Relaxed structures from a DFT study of these cases:
- P on Si's site with added H near the interface of HfO2/SiO2 on Si0.75Ge0.25(001) strained to Si
- P on Si's site near the interface of HfO2/SiO2 on Si0.75Ge0.25(001) strained to Si

They can include metastable forms and reference structures, such as a clean host or a free molecule. Learned potentials proposed many of the starting structures, and made any amorphous part.

A periodic cell (Ge22H5Hf33O130PSi99, charge +2), relaxed in r2SCAN:
290
Lattice="10.8885 0 0 0 10.8885 0 1.0626 -0.3853 38.1647" pbc="T T T"
O 2.857 2.765 0.126
Si 4.063 3.863 0.201
O 8.332 8.128 0.176
Si 9.492 9.268 0.179
Si 1.602 1.751 0.308
Si 2.015 7.049 0.26
Si 4.092 9.388 0.252
Si 7.221 6.971 0.382
Si 7.519 1.794 0.451
Si 9.162 3.568 0.456
Ge 2.845 0.052 1.536
Si 0.266 8.135 1.488
Si 8.531 0.052 1.627
Si 5.701 2.768 1.595
Si 3.083 5.506 1.632
Ge 5.603 8.18 1.629
Ge 8.321 5.373 1.733
Ge 0.072 2.755 1.77
Si 4.319 1.367 2.911
Si 9.831 6.78 2.932
Ge 7.038 9.611 2.949
Ge 1.574 4.209 2.975
Si 1.538 9.514 2.955
Si 6.933 4.076 3.125
Si 4.346 6.802 3.098
Si 9.776 1.288 3.169
Ge 2.955 2.731 4.348
Ge 8.42 8.148 4.34
Si 5.629 0.032 4.374
Si 8.362 2.707 4.434
Si 0.211 5.5 4.434
Si 2.922 8.194 4.367
Si 5.661 5.458 4.5
Si 0.278 10.838 4.46
Si 6.986 1.361 5.746
Si 1.578 6.846 5.747
Si 1.617 1.359 5.781
Si 4.268 4.103 5.777
Si 9.755 4.087 5.779
Si 7.06 6.804 5.797
Si 4.299 9.533 5.763
Si 9.764 9.506 5.753
Ge 8.37 -0.013 7.125
Si 0.256 2.729 7.148
Ge 5.62 2.712 7.149
Si 5.667 8.15 7.148
Si 2.981 0.037 7.161
Ge 2.912 5.473 7.171
Si 8.421 5.463 7.169
Ge 11.078 8.142 7.18
Si 9.794 1.339 8.473
Ge 7.013 4.104 8.537
Si 7.041 9.471 8.511
Ge 1.6 9.553 8.534
Si 4.31 1.362 8.584
Si 1.57 4.097 8.572
Si 4.329 6.79 8.559
Si 9.739 6.776 8.598
Si 5.699 -0.052 9.865
Si 11.06 -0.011 9.906
Ge 8.428 2.687 9.899
Si 2.97 2.771 9.938
Si 8.376 8.162 9.945
Si 5.661 5.446 9.98
Si 11.099 5.434 9.969
Ge 2.974 8.163 9.968
Si 1.536 1.404 11.145
Si 7.221 1.107 11.155
Si 9.694 4.103 11.304
Si 1.533 6.834 11.337
Si 6.981 6.844 11.304
Si 9.713 9.531 11.339
Si 4.386 9.557 11.294
Si 4.228 4.201 11.416
H 6.271 2.138 12.147
Ge 2.966 0.124 12.494
Ge 11.045 2.66 12.575
Ge 8.301 5.47 12.704
Si 11.086 8.196 12.707
Si 8.366 -0.064 12.801
Si 2.91 5.603 12.76
Ge 5.679 8.2 12.774
P 5.352 3.03 13.083
Ge 1.522 4.099 13.913
Si 1.64 9.641 13.895
Si 9.738 1.317 14.072
Si 9.707 6.858 14.1
Si 4.179 1.355 14.153
Si 4.212 6.962 14.219
Si 6.93 4.196 14.266
Ge 7.036 9.538 14.356
Si 0.503 0.189 15.336
Si 2.555 2.544 15.303
Si 8.647 2.93 15.349
Si 10.858 5.213 15.261
Si 3.249 8.828 15.385
Si 5.084 10.467 15.429
Si 5.784 5.841 15.537
Si 8.242 7.866 15.669
O 1.468 1.429 15.788
O 9.727 4.105 15.761
O 7.008 6.838 15.939
H 0.743 5.8 16.37
O 3.026 3.345 16.615
O 8.129 2.16 16.679
O 11.159 10.222 16.708
H 5.348 0.03 16.822
O 2.467 8.681 16.835
O 5.044 5.477 16.927
O 8.913 8.106 17.133
Si 1.255 9.368 17.714
O 6.436 3.581 17.973
O 9.998 5.911 18.147
Si 7.806 2.729 18.179
Si 2.556 3.398 18.175
O 1.028 3.985 18.242
Si 5.282 4.67 18.314
Si 9.776 7.498 18.392
O 11.22 8.232 18.387
O 9.185 3.479 18.627
O 2.658 1.908 18.753
O 3.799 4.232 18.828
Si 10.46 4.497 18.832
O 1.937 10.288 18.84
O 7.364 1.542 19.148
O 5.953 5.57 19.465
Si 2.045 0.77 19.716
O 8.982 7.743 19.797
O 11.432 1.29 20.06
O 6.638 10.082 20.14
Si 7.496 0.558 20.424
O 10.689 4.749 20.389
O 9.1 0.289 20.556
O 2.915 0.569 21.046
Si 6.38 5.193 20.992
Si 10.355 1.043 21.22
O 7.82 4.523 21.237
Si 9.179 8.001 21.399
Hf 5.979 8.815 21.491
O 5.27 4.159 21.598
O 6.381 6.672 21.674
O 10.364 8.957 21.718
O 7.062 1.211 21.822
O 3.236 5.755 21.819
Hf 9.694 4.467 22.021
O 4.13 8.228 22.024
O 10.005 2.427 22.06
O 9.3 6.589 22.243
O 7.846 8.593 22.222
O 2.843 3.136 22.326
O 1.533 7.695 22.304
Si 3.873 4.365 22.357
O 10.991 0.278 22.498
Si 2.997 7.184 22.525
O 5.36 10.291 22.744
Hf 3.142 1.032 22.968
O 11.282 4.82 23.306
Hf 0.675 9.231 23.281
O 2.562 9.953 23.448
Hf 7.568 6.653 23.51
Hf 6.562 0.85 23.715
O 4.892 1.967 23.758
O 1.569 1.808 23.886
O 3.823 4.604 24.01
O 6.458 5.017 23.973
Hf 10.415 1.533 24.128
O 8.847 4.867 24.108
O 8.391 1.985 24.169
O 3.332 7.211 24.2
O 5.863 7.626 24.196
Hf 1.831 3.825 24.334
Hf 4.415 9.197 24.294
O 11.451 7.824 24.815
Hf 10.419 6.031 24.901
O 10.623 10.594 24.895
O 8.725 7.457 24.954
Hf 5.024 5.925 25.14
O 6.203 10.144 25.056
O 3.698 0.336 25.212
Hf 7.486 3.608 25.172
O 10.984 3.075 25.415
O 1.368 5.476 25.629
O 6.568 1.669 25.717
Hf 4.53 2.201 25.893
O 2.7 3.005 26.055
O 5.573 4.013 26.082
Hf 2.141 7.314 26.167
O 3.701 8.769 26.192
O 6.69 6.264 26.475
O 3.747 6.022 26.665
O 8.587 9.763 26.685
O 9.776 5.985 26.772
Hf 6.802 -0.258 26.923
Hf 8.283 7.582 26.948
Hf 10.505 10.414 26.946
O 1.439 0.771 27.008
O 1.263 9.112 27.026
O 7.982 3.749 27.064
Hf 3.002 10.47 27.062
O 9.909 1.448 27.183
Hf 0.921 2.71 27.31
O 4.675 0.877 27.513
O 6.487 8.796 27.715
Hf 6.494 4.907 28.045
O 1.924 6.891 28.228
O 9.957 7.934 28.184
O 7.254 1.118 28.354
O 10.374 3.902 28.364
Hf 8.86 2.484 28.529
O 2.227 3.778 28.477
O 4.89 3.645 28.597
Hf 3.359 5.463 28.641
O 8.006 6.16 28.708
Hf 9.938 5.844 28.905
O 5.207 6.37 29.004
O 2.753 9.706 29.019
O 10.604 10.324 29.032
Hf 0.819 8.502 29.129
Hf 5.584 1.867 29.353
O 0.911 1.855 29.509
Hf 5.758 8.307 29.543
O 7.281 3.457 29.559
O 5.392 10.455 29.807
O 3.72 1.488 30.062
O 11.051 6.928 30.279
O 9.258 1.867 30.432
Hf 2.347 2.952 30.351
O 2.896 5.1 30.537
O 7.374 8.184 30.526
Hf 10.885 0.479 30.736
Hf 3.592 10.341 30.667
O 9.52 4.65 30.9
O 4.39 8.447 31.047
O 0.913 9.35 31.042
O 5.844 2.482 31.395
Hf 7.915 3.225 31.54
O 1.937 0.843 31.764
O 1.046 3.677 31.807
Si 10.566 4.489 32.108
Si 7.697 8.395 32.092
O 3.492 3.367 32.229
O 7.066 4.912 32.233
Hf 11.148 7.851 32.276
O 9.871 0.077 32.434
O 2.378 7.199 32.419
O 9.157 7.84 32.38
O 7.441 9.945 32.46
Hf 2.499 5.171 32.595
Si 4.822 2.585 32.661
O 7.799 1.701 32.807
O 11.218 5.799 32.782
O 6.487 7.58 32.914
O 3.209 9.824 32.861
Si 8.395 0.233 33.065
Si 2.742 0.46 33.142
O 4.252 1.112 33.068
O 4.712 5.927 33.098
Hf 4.045 7.937 33.099
O 9.755 3.566 33.217
Si 6.361 5.926 33.234
O 5.433 3.308 33.999
O 11.207 8.695 34.088
O 1.922 0.764 34.47
O 2.418 5.162 34.573
O 8.255 0.038 34.696
O 7.174 5.826 34.658
Si 9.972 3.415 34.863
O 3.41 7.587 34.979
O 11.498 2.872 35.23
O 8.793 2.485 35.439
O 9.63 4.889 35.429
O 9.258 7.45 35.418
O 3.484 2.531 35.513
Si 5.109 2.782 35.511
Si 10.763 8.11 35.504
Si 1.949 1.953 35.57
Si 8.484 6.039 35.592
Si 2.433 6.421 35.574
Si 7.8 1.218 35.689
O 6.189 1.555 35.68
O 11.822 6.958 35.916
O 5.444 3.778 36.778
O 10.81 9.196 36.763
O 1.852 1.267 37.05
O 2.855 5.838 37.055
O 7.874 5.965 37.112
O 8.116 0.737 37.205
H 5.809 9.578 37.217
H 10.754 3.662 37.333
O 4.041 7.901 37.975

A periodic cell (Ge22H5Hf33O130PSi99), relaxed in r2SCAN:
290
Lattice="10.8885 0 0 0 10.8885 0 1.0626 -0.3853 38.1647" pbc="T T T"
O 2.848 2.776 0.082
O 8.316 8.145 0.129
Si 4.054 3.873 0.223
Si 9.482 9.28 0.201
Si 1.6 1.758 0.33
Si 2.005 7.068 0.295
Si 4.076 9.399 0.281
Si 7.211 6.989 0.403
Si 7.51 1.812 0.487
Si 9.151 3.581 0.486
Ge 2.835 0.067 1.543
Si 0.25 8.149 1.499
Si 8.522 0.061 1.637
Si 5.685 2.787 1.606
Si 3.076 5.517 1.64
Ge 5.594 8.191 1.631
Ge 8.311 5.399 1.734
Ge 0.074 2.764 1.767
Si 4.304 1.389 2.935
Ge 1.564 4.221 2.999
Si 9.816 6.8 2.961
Si 1.526 9.532 2.97
Ge 7.026 9.624 2.971
Si 6.922 4.103 3.135
Si 4.341 6.817 3.111
Si 9.773 1.303 3.176
Ge 8.41 8.169 4.348
Si 5.621 0.056 4.372
Ge 2.943 2.748 4.356
Si 8.352 2.725 4.428
Si 0.208 5.519 4.436
Si 2.917 8.211 4.37
Si 0.265 -0.035 4.47
Si 5.658 5.485 4.514
Si 1.601 1.377 5.798
Si 6.985 1.378 5.756
Si 4.265 4.119 5.786
Si 9.739 4.108 5.78
Si 7.048 6.842 5.825
Si 1.571 6.865 5.758
Si 9.749 9.528 5.776
Si 4.29 9.566 5.764
Ge 8.37 0.017 7.138
Si 0.227 2.746 7.149
Ge 5.617 2.728 7.143
Si 2.967 0.049 7.17
Ge 2.917 5.5 7.164
Si 8.412 5.481 7.176
Si 5.666 8.218 7.157
Ge 11.073 8.156 7.176
Si 9.771 1.376 8.517
Si 1.549 4.123 8.545
Ge 7.002 4.122 8.547
Si 4.324 6.854 8.539
Si 4.296 1.382 8.584
Si 9.725 6.808 8.605
Ge 1.572 9.572 8.553
Si 7.019 9.551 8.561
Si 5.676 0.022 9.934
Si 11.047 0.008 9.926
Ge 8.392 2.7 9.934
Si 2.93 2.785 9.898
Si 5.635 5.501 9.933
Si 8.36 8.194 9.949
Si 11.098 5.454 9.953
Ge 2.967 8.187 9.97
Si 1.569 1.387 11.162
Si 9.709 4.122 11.296
Si 4.247 4.182 11.309
Si 1.56 6.811 11.335
Si 6.989 6.843 11.305
Si 4.363 9.581 11.314
Si 7.054 1.297 11.362
Si 9.69 9.554 11.364
H 6.747 3.843 11.523
P 5.934 3.014 12.451
Ge 3.03 0.181 12.564
Ge 11.058 2.66 12.551
Si 2.942 5.53 12.743
Ge 8.377 5.524 12.715
Si 11.12 8.213 12.69
Si 8.318 -0.049 12.848
Ge 5.675 8.198 12.76
Ge 1.558 4.043 13.924
Si 1.68 9.63 13.87
Si 9.776 1.309 14.069
Si 4.426 1.436 14.08
Si 9.778 6.883 14.102
Si 7.008 4.135 14.157
Si 4.22 6.922 14.194
Ge 6.992 9.513 14.399
Si 2.684 2.467 15.24
Si 10.909 5.204 15.247
Si 0.56 0.177 15.308
Si 8.701 2.94 15.321
Si 5.805 5.749 15.449
Si 3.252 8.779 15.373
Si 5.016 10.456 15.425
Si 8.241 7.817 15.636
O 1.576 1.373 15.766
O 9.769 4.112 15.786
O 7.086 6.681 15.857
H 0.779 5.789 16.371
O 3.074 3.295 16.588
O 8.159 2.18 16.661
O 11.172 10.235 16.704
H 5.291 -0.065 16.846
O 2.448 8.633 16.832
O 5.103 5.409 16.879
O 8.861 8.049 17.144
Si 1.252 9.352 17.684
O 6.467 3.546 18.047
Si 2.589 3.366 18.126
Si 7.848 2.706 18.162
O 1.061 3.959 18.237
O 10.022 5.893 18.175
Si 5.303 4.644 18.282
Si 9.765 7.481 18.374
O 11.192 8.243 18.385
O 9.22 3.45 18.651
O 2.679 1.89 18.754
O 3.818 4.211 18.804
Si 10.497 4.471 18.815
O 1.938 10.255 18.841
O 7.438 1.492 19.123
O 5.941 5.569 19.452
Si 2.052 0.745 19.687
O 8.987 7.721 19.806
O 11.441 1.272 20.054
O 6.657 10.062 20.145
Si 7.52 0.539 20.413
O 10.721 4.712 20.387
O 9.115 0.249 20.603
O 2.913 0.553 21.038
Si 6.38 5.178 20.965
Si 10.378 1.023 21.22
O 7.824 4.52 21.236
Si 9.185 7.979 21.397
Hf 5.991 8.789 21.473
O 5.276 4.146 21.595
O 6.377 6.649 21.673
O 7.061 1.206 21.804
O 3.242 5.744 21.824
O 10.356 8.942 21.751
Hf 9.707 4.451 21.994
O 4.14 8.217 22.046
O 10.019 2.405 22.067
O 9.314 6.569 22.25
O 7.846 8.561 22.224
O 2.844 3.127 22.325
O 1.54 7.684 22.312
Si 3.88 4.351 22.35
O 11.033 0.268 22.499
Si 3.004 7.171 22.532
O 5.383 10.265 22.736
Hf 3.138 1.02 22.946
O 11.283 4.802 23.308
Hf 0.684 9.222 23.287
Hf 7.571 6.624 23.498
O 2.576 9.941 23.452
Hf 6.569 0.837 23.693
O 4.893 1.944 23.743
O 1.582 1.8 23.894
O 3.831 4.585 24.009
O 6.46 4.993 23.98
Hf 10.426 1.526 24.121
O 8.85 4.85 24.115
O 8.399 1.967 24.168
O 3.336 7.192 24.207
O 5.869 7.601 24.205
Hf 1.837 3.815 24.333
Hf 4.429 9.18 24.287
O 11.453 7.815 24.822
Hf 10.42 6.019 24.894
O 10.628 10.588 24.896
O 8.721 7.44 24.95
Hf 5.029 5.908 25.145
O 6.211 10.134 25.051
O 3.707 0.322 25.218
Hf 7.493 3.592 25.173
O 10.991 3.059 25.419
O 1.37 5.466 25.627
O 6.57 1.657 25.705
Hf 4.532 2.184 25.879
O 2.707 2.998 26.059
O 5.577 3.997 26.092
Hf 2.146 7.303 26.17
O 3.706 8.758 26.19
O 6.691 6.257 26.483
O 3.75 6.009 26.669
O 8.594 9.756 26.683
O 9.782 5.982 26.77
Hf 6.81 -0.259 26.915
Hf 8.289 7.572 26.944
Hf 10.513 10.405 26.95
O 1.447 0.761 27.01
O 1.272 9.106 27.029
O 7.987 3.743 27.065
Hf 3.011 10.459 27.063
O 9.916 1.438 27.192
Hf 0.931 2.701 27.316
O 4.682 0.877 27.512
O 6.485 8.802 27.716
Hf 6.501 4.902 28.052
O 1.934 6.888 28.231
O 9.965 7.932 28.18
O 7.257 1.119 28.349
O 10.381 3.899 28.36
Hf 8.868 2.481 28.535
O 2.233 3.777 28.479
O 4.896 3.656 28.616
Hf 3.37 5.458 28.653
O 8.015 6.158 28.708
Hf 9.947 5.841 28.91
O 5.216 6.375 29.007
O 2.763 9.705 29.025
O 10.611 10.32 29.034
Hf 0.825 8.498 29.137
Hf 5.589 1.866 29.362
O 0.916 1.853 29.508
Hf 5.758 8.315 29.547
O 7.291 3.455 29.561
O 5.401 10.47 29.818
O 3.721 1.493 30.055
O 11.059 6.924 30.273
O 9.269 1.866 30.431
Hf 2.349 2.955 30.359
O 2.895 5.099 30.54
O 7.375 8.193 30.525
Hf 10.891 0.476 30.744
Hf 3.597 10.348 30.678
O 9.53 4.653 30.893
O 4.394 8.455 31.047
O 0.913 9.348 31.045
O 5.844 2.49 31.395
Hf 7.921 3.23 31.551
O 1.939 0.843 31.761
O 1.047 3.674 31.811
Si 10.568 4.49 32.112
Si 7.702 8.392 32.094
O 3.494 3.367 32.229
O 7.065 4.916 32.227
Hf 11.156 7.855 32.299
O 9.873 0.08 32.435
O 2.384 7.198 32.418
O 9.163 7.831 32.362
O 7.453 9.94 32.468
Hf 2.504 5.17 32.617
Si 4.825 2.588 32.671
O 7.798 1.693 32.787
O 11.225 5.8 32.78
O 6.49 7.578 32.909
O 3.205 9.824 32.858
O 4.255 1.104 33.043
Si 8.399 0.233 33.079
Si 2.742 0.463 33.148
O 4.715 5.929 33.096
Hf 4.046 7.938 33.117
O 9.745 3.574 33.211
Si 6.365 5.925 33.242
O 5.435 3.309 34.002
O 11.192 8.711 34.089
O 1.918 0.77 34.467
O 2.429 5.178 34.58
O 8.253 0.051 34.703
O 7.178 5.827 34.656
Si 9.969 3.423 34.872
O 3.407 7.592 34.974
O 11.498 2.875 35.208
O 8.778 2.495 35.413
O 9.63 4.903 35.414
O 9.252 7.46 35.395
O 3.48 2.536 35.48
Si 5.107 2.79 35.53
Si 10.751 8.128 35.52
Si 1.948 1.955 35.584
Si 8.482 6.05 35.611
Si 2.43 6.431 35.6
Si 7.796 1.227 35.712
O 6.184 1.555 35.667
O 11.812 6.962 35.882
O 5.443 3.788 36.779
O 10.813 9.205 36.767
O 1.855 1.268 37.049
O 2.843 5.86 37.07
O 7.87 5.977 37.115
O 8.121 0.764 37.216
H 5.792 9.587 37.239
H 10.714 3.634 37.335
O 4.024 7.916 37.969

A periodic cell (Ge22H5Hf33O130PSi99, charge +3, net moment 1 μB), relaxed in r2SCAN:
290
Lattice="10.8885 0 0 0 10.8885 0 1.0626 -0.3853 38.1647" pbc="T T T"
O 2.862 2.764 0.149
Si 4.066 3.865 0.186
Si 2.02 7.045 0.241
O 8.341 8.128 0.201
Si 9.497 9.27 0.164
Si 4.103 9.389 0.234
Si 1.604 1.752 0.295
Si 7.527 1.796 0.428
Si 9.174 3.57 0.434
Si 7.23 6.967 0.369
Ge 2.855 0.048 1.54
Si 0.278 8.137 1.487
Si 8.534 0.057 1.626
Si 5.713 2.771 1.591
Si 3.084 5.506 1.634
Ge 5.611 8.182 1.633
Ge 8.336 5.365 1.735
Ge 0.072 2.757 1.775
Si 4.33 1.369 2.9
Si 9.84 6.782 2.921
Ge 7.046 9.612 2.942
Ge 1.579 4.207 2.968
Si 1.544 9.514 2.955
Si 6.941 4.074 3.123
Si 4.351 6.804 3.095
Si 9.779 1.288 3.17
Ge 8.431 8.148 4.348
Si 5.635 0.033 4.381
Ge 2.966 2.729 4.354
Si 8.367 2.707 4.44
Si 0.212 5.494 4.442
Si 2.929 8.196 4.374
Si 5.669 5.457 4.497
Si 0.284 10.837 4.462
Si 6.996 1.357 5.749
Si 1.586 6.84 5.746
Si 1.624 1.357 5.781
Si 4.279 4.103 5.776
Si 9.757 4.083 5.785
Si 7.064 6.801 5.795
Si 4.308 9.534 5.766
Si 9.771 9.508 5.757
Ge 8.379 -0.016 7.135
Si 5.677 8.148 7.149
Si 2.987 0.035 7.171
Si 0.266 2.726 7.152
Ge 5.627 2.71 7.153
Ge 2.921 5.469 7.18
Si 8.423 5.46 7.18
Ge 11.087 8.137 7.183
Si 9.794 1.353 8.48
Ge 7.007 4.108 8.543
Si 7.035 9.477 8.517
Ge 1.597 9.556 8.537
Si 4.31 1.368 8.589
Si 1.57 4.098 8.575
Si 4.332 6.799 8.56
Si 9.739 6.782 8.6
Si 5.695 -0.051 9.866
Si 11.057 -0.012 9.915
Ge 8.435 2.698 9.9
Si 2.969 2.776 9.947
Si 11.1 5.439 9.975
Si 5.658 5.455 9.991
Ge 2.975 8.169 9.978
Si 8.38 8.167 9.95
Si 1.541 1.398 11.146
Si 7.219 1.112 11.172
Si 9.699 4.105 11.307
Si 1.551 6.82 11.341
Si 6.99 6.844 11.306
Si 4.391 9.557 11.297
Si 4.238 4.194 11.424
Si 9.732 9.514 11.351
H 6.296 2.1 12.108
Ge 2.969 0.122 12.514
Ge 11.049 2.654 12.585
Ge 8.306 5.468 12.722
Si 11.105 8.178 12.713
Si 8.384 -0.082 12.802
Si 2.922 5.592 12.78
Ge 5.687 8.201 12.784
P 5.358 3.034 13.09
Ge 1.505 4.107 13.92
Si 1.634 9.64 13.9
Si 9.734 1.319 14.076
Si 9.708 6.865 14.107
Si 4.182 1.371 14.157
Si 4.211 6.977 14.225
Si 6.924 4.197 14.271
Ge 7.031 9.547 14.363
Si 2.543 2.556 15.315
Si 10.851 5.221 15.284
Si 0.496 0.187 15.351
Si 8.642 2.93 15.365
Si 3.242 8.84 15.4
Si 5.082 10.486 15.444
Si 5.777 5.848 15.553
Si 8.243 7.872 15.684
O 1.476 1.419 15.782
O 9.724 4.104 15.762
O 7.022 6.826 15.928
H 0.749 5.804 16.384
O 3.016 3.357 16.619
O 8.12 2.156 16.683
O 11.155 10.215 16.713
H 5.357 0.043 16.836
O 2.462 8.681 16.841
O 5.035 5.488 16.934
O 8.912 8.111 17.14
Si 1.251 9.366 17.73
O 6.427 3.587 17.954
O 9.99 5.909 18.136
Si 7.793 2.732 18.189
Si 2.546 3.403 18.187
O 1.017 3.986 18.238
Si 5.277 4.673 18.323
Si 9.771 7.494 18.405
O 11.217 8.225 18.39
O 9.175 3.481 18.619
O 2.652 1.908 18.745
O 3.791 4.237 18.83
Si 10.45 4.499 18.838
O 1.936 10.291 18.841
O 7.342 1.547 19.15
O 5.955 5.571 19.465
Si 2.043 0.775 19.723
O 8.972 7.738 19.799
O 11.43 1.294 20.058
O 6.633 10.08 20.135
Si 7.489 0.556 20.424
O 10.681 4.757 20.388
O 9.097 0.298 20.534
O 2.918 0.572 21.045
Si 6.38 5.196 20.997
Si 10.347 1.046 21.216
O 7.819 4.522 21.229
Si 9.175 8.004 21.404
Hf 5.974 8.819 21.496
O 5.267 4.161 21.593
O 6.382 6.676 21.672
O 10.366 8.959 21.701
O 7.064 1.206 21.824
O 3.234 5.755 21.814
Hf 9.688 4.468 22.028
O 4.126 8.228 22.014
O 9.999 2.431 22.053
O 9.296 6.592 22.244
O 7.845 8.599 22.224
O 2.843 3.135 22.322
O 1.529 7.696 22.298
Si 3.871 4.366 22.354
O 10.978 0.277 22.493
Si 2.994 7.185 22.52
O 5.351 10.296 22.744
Hf 3.143 1.034 22.971
O 11.28 4.822 23.302
Hf 0.672 9.231 23.274
O 2.556 9.954 23.443
Hf 7.564 6.659 23.513
Hf 6.56 0.85 23.718
O 4.891 1.971 23.759
O 1.564 1.808 23.88
O 3.82 4.605 24.008
O 6.455 5.02 23.968
Hf 10.41 1.533 24.125
O 8.845 4.868 24.104
O 8.387 1.988 24.167
O 3.329 7.213 24.195
O 5.858 7.63 24.192
Hf 1.828 3.825 24.33
Hf 4.409 9.198 24.294
O 11.448 7.824 24.809
Hf 10.418 6.031 24.898
O 10.62 10.594 24.89
O 8.725 7.459 24.954
Hf 5.02 5.927 25.135
O 6.198 10.144 25.055
O 3.694 0.338 25.207
Hf 7.482 3.61 25.169
O 10.98 3.077 25.41
O 1.366 5.476 25.627
O 6.566 1.668 25.718
Hf 4.527 2.204 25.892
O 2.696 3.006 26.052
O 5.57 4.015 26.079
Hf 2.137 7.315 26.161
O 3.697 8.77 26.19
O 6.688 6.263 26.47
O 3.744 6.024 26.662
O 8.584 9.763 26.683
O 9.772 5.983 26.769
Hf 6.798 -0.261 26.921
Hf 8.28 7.582 26.946
Hf 10.502 10.415 26.94
O 1.434 0.772 27.006
O 1.258 9.112 27.022
O 7.978 3.747 27.063
Hf 2.998 10.472 27.057
O 9.905 1.449 27.178
Hf 0.916 2.711 27.302
O 4.67 0.877 27.512
O 6.486 8.791 27.713
Hf 6.489 4.907 28.04
O 1.916 6.888 28.224
O 9.954 7.931 28.183
O 7.25 1.114 28.353
O 10.37 3.899 28.363
Hf 8.855 2.483 28.523
O 2.223 3.777 28.474
O 4.885 3.641 28.592
Hf 3.353 5.463 28.634
O 8.002 6.157 28.706
Hf 9.934 5.842 28.898
O 5.201 6.367 29.002
O 2.748 9.701 29.013
O 10.6 10.323 29.028
Hf 0.815 8.502 29.122
Hf 5.58 1.865 29.345
O 0.907 1.853 29.511
Hf 5.757 8.302 29.538
O 7.275 3.453 29.557
O 5.386 10.446 29.8
O 3.718 1.483 30.065
Hf 2.346 2.949 30.344
O 11.045 6.928 30.279
O 9.252 1.864 30.431
O 2.892 5.101 30.534
O 7.373 8.181 30.525
Hf 10.881 0.477 30.73
Hf 3.586 10.335 30.658
O 9.515 4.645 30.901
O 4.388 8.44 31.046
O 0.915 9.349 31.037
O 5.844 2.473 31.394
Hf 7.912 3.22 31.531
O 1.935 0.84 31.766
O 1.046 3.676 31.804
Si 10.565 4.487 32.104
Si 7.694 8.396 32.089
O 3.491 3.366 32.226
O 7.067 4.907 32.235
Hf 11.144 7.847 32.26
O 9.87 0.073 32.434
O 2.375 7.198 32.42
O 9.154 7.843 32.388
O 7.435 9.946 32.459
Hf 2.497 5.17 32.583
Si 4.82 2.582 32.654
O 7.8 1.704 32.818
O 11.215 5.796 32.781
O 6.485 7.578 32.913
O 3.214 9.823 32.863
Si 8.394 0.231 33.058
Si 2.743 0.457 33.139
O 4.249 1.117 33.084
O 4.711 5.924 33.098
Hf 4.046 7.936 33.086
O 9.76 3.563 33.22
Si 6.359 5.925 33.227
O 5.432 3.309 33.994
O 11.214 8.689 34.084
O 1.924 0.761 34.472
O 2.412 5.157 34.57
O 8.256 0.032 34.694
O 7.173 5.825 34.657
Si 9.974 3.413 34.857
O 3.414 7.586 34.982
O 11.498 2.872 35.24
O 9.632 4.884 35.437
O 9.263 7.448 35.429
O 3.485 2.53 35.529
O 8.801 2.482 35.452
Si 5.11 2.78 35.498
Si 10.77 8.105 35.492
Si 1.95 1.954 35.56
Si 8.487 6.036 35.579
Si 2.435 6.419 35.559
Si 7.802 1.216 35.675
O 6.191 1.558 35.686
O 11.829 6.962 35.933
O 5.444 3.779 36.773
O 10.808 9.197 36.758
O 2.861 5.83 37.048
O 1.851 1.27 37.051
O 7.878 5.963 37.109
O 8.112 0.729 37.2
H 5.818 9.579 37.2
H 10.79 3.677 37.328
O 4.055 7.895 37.98
